Relaxed surfaces of SnSe (Pnma)

Miller indices refer to the conventional cell with roughly a = 11.8 Å, b = 4.2 Å, c = 4.6 Å. A slab's termination, or an adsorbate's site, needn't be the most stable one. Unless it was free, the lattice is the bulk crystal's, which may come from another functional.

A (100) slab (4 Se and 4 Sn atoms), relaxed in r2SCAN:
8
Lattice="4.1235 0 0 0 4.7 0 0 0 23.1551" pbc="T T F"
Sn 1.031 0.529 7.191
Se 3.093 2.374 7.457
Se 1.031 0.024 9.859
Sn 3.093 2.88 10.146
Sn 1.031 1.82 13.009
Se 3.093 4.676 13.296
Se 1.031 2.326 15.698
Sn 3.093 4.171 15.964
